Relaxed structures from a DFT study of these cases:
- Os (P63/mmc)
- pseudomorphic Os on bare TiN(100)

They can include metastable forms and reference structures, such as a clean host or a free molecule. Learned potentials proposed many of the starting structures, and made any amorphous part.

Whole layers (N8OsTi8), relaxed in r2SCAN+rVV10 with the first 4 atoms held:
17
Lattice="2.4854 -1.6569 0 1.6569 2.4854 0 0 0 36.8" pbc="T T F"
Ti 0 0 2
N 2.071 0.414 2
N 0 0 4.112
Ti 2.071 0.414 4.112
Ti 0.001 0 6.232
N 2.072 0.414 6.228
N 0.001 -0.001 8.337
Ti 2.072 0.414 8.345
N 2.073 0.413 10.447
Ti 0.002 -0.001 10.461
Ti 2.073 0.413 12.542
N 0.002 -0.001 12.578
Ti 0.002 -0.001 14.668
N 2.073 0.413 14.695
N 0.002 -0.001 16.693
Ti 2.073 0.413 16.901
Os 0.002 -0.001 18.639

Whole layers (N8OsTi8, net moment 0.2 μB), relaxed in r2SCAN+rVV10 with the first 4 atoms held:
17
Lattice="2.4854 -1.6569 0 1.6569 2.4854 0 0 0 36.8" pbc="T T F"
Ti 0 0 2
N 2.071 0.414 2
N 0 0 4.112
Ti 2.071 0.414 4.112
Ti 0 0 6.217
N 2.071 0.414 6.232
N 0 0 8.32
Ti 2.071 0.414 8.359
Ti 0 0 10.446
N 2.071 0.414 10.446
Ti 2.071 0.414 12.538
N 0 0 12.577
N 2.071 0.414 14.658
Ti 0 0 14.832
N 2.485 -1.657 16.752
Ti 2.071 0.415 17.271
Os 2.057 0.424 19.465

Whole layers (N8OsTi8, net moment 1 μB), relaxed in r2SCAN+rVV10 with the first 4 atoms held:
17
Lattice="2.4854 -1.6569 0 1.6569 2.4854 0 0 0 36.8" pbc="T T F"
Ti 0 0 2
N 2.071 0.414 2
N 0 0 4.112
Ti 2.071 0.414 4.112
Ti 0 0 6.22
N 2.071 0.414 6.231
N 0 0 8.324
Ti 2.071 0.414 8.354
Ti 0 0 10.45
N 2.071 0.414 10.445
Ti 2.071 0.414 12.533
N 0 0 12.577
N 2.071 0.414 14.681
Ti 0 0 14.796
N 0 0 16.71
Ti 2.071 0.414 17.23
Os 1.243 -0.828 19.285

Whole layers (N8OsTi8), relaxed in PBEsol with the first 4 atoms held:
17
Lattice="2.4854 -1.6569 0 1.6569 2.4854 0 0 0 36.8" pbc="T T F"
Ti 0 0 2
N 2.071 0.414 2
N 0 0 4.112
Ti 2.071 0.414 4.112
Ti 0 0 6.211
N 2.072 0.414 6.211
N 0.001 0 8.303
Ti 2.072 0.414 8.312
Ti 0.001 -0.001 10.41
N 2.072 0.414 10.398
N 0.001 -0.001 12.512
Ti 2.072 0.414 12.477
Ti 0.001 -0.001 14.585
N 2.073 0.413 14.615
N 0.002 -0.001 16.609
Ti 2.073 0.413 16.763
Os 0.002 -0.001 18.53

Whole layers (N8OsTi8), relaxed in rev-vdW-DF2 with the first 4 atoms held:
17
Lattice="2.4854 -1.6569 0 1.6569 2.4854 0 0 0 36.8" pbc="T T F"
Ti 0 0 2
N 2.071 0.414 2
N 0 0 4.112
Ti 2.071 0.414 4.112
Ti 0 0 6.237
N 2.071 0.414 6.232
N 0.001 0 8.347
Ti 2.072 0.414 8.352
Ti 0.001 -0.001 10.473
N 2.072 0.414 10.46
N 0.001 -0.001 12.591
Ti 2.072 0.414 12.562
Ti 0.001 -0.001 14.68
N 2.072 0.413 14.718
N 0.001 -0.001 16.73
Ti 2.072 0.413 16.901
Os 0.001 -0.001 18.678

Whole layers (N8OsTi8), relaxed in RPBE with the first 4 atoms held:
17
Lattice="2.4854 -1.6569 0 1.6569 2.4854 0 0 0 36.8" pbc="T T F"
Ti 0 0 2
N 2.071 0.414 2
N 0 0 4.112
Ti 2.071 0.414 4.112
Ti 2.484 -1.656 6.283
N 2.07 0.415 6.269
N 2.483 -1.656 8.421
Ti 2.069 0.416 8.421
Ti 2.483 -1.655 10.579
N 2.068 0.416 10.567
N 2.482 -1.654 12.728
Ti 2.068 0.417 12.706
Ti 2.481 -1.654 14.846
N 2.067 0.417 14.892
N 2.481 -1.654 16.939
Ti 2.067 0.417 17.126
Os 2.481 -1.654 18.909

Whole layers (N8Os2Ti8, net moment 1 μB), relaxed in r2SCAN+rVV10 with the first 4 atoms held:
18
Lattice="2.4854 -1.6569 0 1.6569 2.4854 0 0 0 36.8" pbc="T T F"
Ti 0 0 2
N 2.071 0.414 2
N 0 0 4.112
Ti 2.071 0.414 4.112
Ti 0 0 6.241
N 2.071 0.414 6.227
N 2.485 -1.657 8.344
Ti 2.071 0.414 8.342
Ti 2.485 -1.657 10.461
N 2.071 0.415 10.457
N 2.485 -1.656 12.563
Ti 2.07 0.415 12.57
Ti 2.484 -1.656 14.636
N 2.07 0.415 14.717
N 2.484 -1.656 16.764
Ti 2.07 0.415 16.805
Os 2.484 -1.656 18.802
Os 2.07 0.415 20.296

Whole layers (N8Os2Ti8, net moment 0.6 μB), relaxed in PBEsol with the first 4 atoms held:
18
Lattice="2.4854 -1.6569 0 1.6569 2.4854 0 0 0 36.8" pbc="T T F"
Ti 0 0 2
N 2.071 0.414 2
N 0 0 4.112
Ti 2.071 0.414 4.112
Ti 0 0 6.22
N 2.071 0.414 6.21
N 0 0 8.309
Ti 2.071 0.414 8.312
Ti 0 0 10.41
N 2.071 0.414 10.41
N 0 0 12.501
Ti 2.071 0.414 12.505
Ti 0 0 14.565
N 2.071 0.414 14.633
N 0 0 16.684
Ti 2.071 0.414 16.681
Os 0 0 18.707
Os 2.071 0.414 20.176

Whole layers (N8Os2Ti8), relaxed in rev-vdW-DF2 with the first 4 atoms held:
18
Lattice="2.4854 -1.6569 0 1.6569 2.4854 0 0 0 36.8" pbc="T T F"
Ti 0 0 2
N 2.071 0.414 2
N 0 0 4.112
Ti 2.071 0.414 4.112
Ti 0 0 6.244
N 2.071 0.414 6.232
N 0 0 8.349
Ti 2.071 0.414 8.353
Ti 0 0 10.468
N 2.071 0.414 10.47
N 0 0 12.577
Ti 2.071 0.414 12.585
Ti 0 0 14.658
N 2.071 0.414 14.733
N 0 0 16.801
Ti 2.071 0.414 16.802
Os 0 0 18.848
Os 2.071 0.414 20.352

Whole layers (N8Os2Ti8, net moment 0.9 μB), relaxed in RPBE with the first 4 atoms held:
18
Lattice="2.4854 -1.6569 0 1.6569 2.4854 0 0 0 36.8" pbc="T T F"
Ti 0 0 2
N 2.071 0.414 2
N 0 0 4.112
Ti 2.071 0.414 4.112
Ti 0 0 6.288
N 2.071 0.414 6.27
N 0 0 8.422
Ti 2.071 0.414 8.423
Ti 0 0 10.571
N 2.071 0.414 10.575
Ti 2.072 0.414 12.726
N 1.657 2.485 12.711
Ti 1.658 2.484 14.818
N 2.072 0.413 14.908
Ti 2.072 0.413 17.021
N 1.658 2.484 17.006
Os 1.658 2.484 19.076
Os 2.072 0.413 20.608

Whole layers (N8Os3Ti8, net moment 1.1 μB), relaxed in r2SCAN+rVV10 with the first 4 atoms held:
19
Lattice="2.4854 -1.6569 0 1.6569 2.4854 0 0 0 36.8" pbc="T T F"
Ti 0 0 2
N 2.071 0.414 2
N 0 0 4.112
Ti 2.071 0.414 4.112
Ti 2.485 -1.657 6.24
N 2.071 0.415 6.227
N 2.485 -1.656 8.344
Ti 2.071 0.415 8.342
Ti 2.485 -1.656 10.468
N 2.07 0.415 10.452
N 2.485 -1.656 12.573
Ti 2.07 0.415 12.554
Ti 2.485 -1.656 14.645
N 2.07 0.415 14.719
N 2.485 -1.656 16.724
Ti 2.07 0.415 16.874
Os 0 0 18.734
Os 2.071 0.414 20.463
Os 0 0 21.982

Whole layers (N8Os3Ti8, net moment 0.9 μB), relaxed in PBEsol with the first 4 atoms held:
19
Lattice="2.4854 -1.6569 0 1.6569 2.4854 0 0 0 36.8" pbc="T T F"
Ti 0 0 2
N 2.071 0.414 2
N 0 0 4.112
Ti 2.071 0.414 4.112
Ti 0 0 6.218
N 2.071 0.414 6.21
N 0 0 8.309
Ti 2.071 0.414 8.31
Ti 0 0 10.417
N 2.071 0.414 10.403
N 0 0 12.509
Ti 2.071 0.414 12.489
Ti 0.001 -0.001 14.568
N 2.072 0.414 14.636
N 0.001 -0.001 16.638
Ti 2.072 0.414 16.749
Os 1.658 2.484 18.625
Os 2.073 0.413 20.349
Os 1.658 2.484 21.858

Whole layers (N8Os3Ti8, net moment 0.9 μB), relaxed in rev-vdW-DF2 with the first 4 atoms held:
19
Lattice="2.4854 -1.6569 0 1.6569 2.4854 0 0 0 36.8" pbc="T T F"
Ti 0 0 2
N 2.071 0.414 2
N 0 0 4.112
Ti 2.071 0.414 4.112
Ti 0 0 6.244
N 2.071 0.414 6.231
Ti 2.071 0.415 8.35
N 2.485 -1.657 8.352
Ti 2.485 -1.656 10.478
N 2.071 0.415 10.464
N 2.485 -1.656 12.588
Ti 2.071 0.415 12.571
Ti 2.485 -1.656 14.664
N 2.071 0.415 14.737
N 2.485 -1.656 16.755
Ti 2.07 0.415 16.883
Os 2.485 -1.656 18.766
Os 2.071 0.415 20.522
Os 2.485 -1.656 22.071

Whole layers (N8Os3Ti8, net moment 1 μB), relaxed in RPBE with the first 4 atoms held:
19
Lattice="2.4854 -1.6569 0 1.6569 2.4854 0 0 0 36.8" pbc="T T F"
Ti 0 0 2
N 2.071 0.414 2
N 0 0 4.112
Ti 2.071 0.414 4.112
Ti 0 -0.001 6.291
N 2.072 0.414 6.269
Ti 2.072 0.413 8.42
N 1.658 2.484 8.426
N 2.072 0.413 10.571
Ti 1.658 2.484 10.583
Ti 2.073 0.412 12.715
N 1.658 2.483 12.724
Ti 1.659 2.483 14.829
N 2.073 0.412 14.911
N 1.659 2.483 16.965
Ti 2.073 0.412 17.104
Os 1.659 2.483 19.002
Os 2.073 0.412 20.785
Os 1.659 2.483 22.366
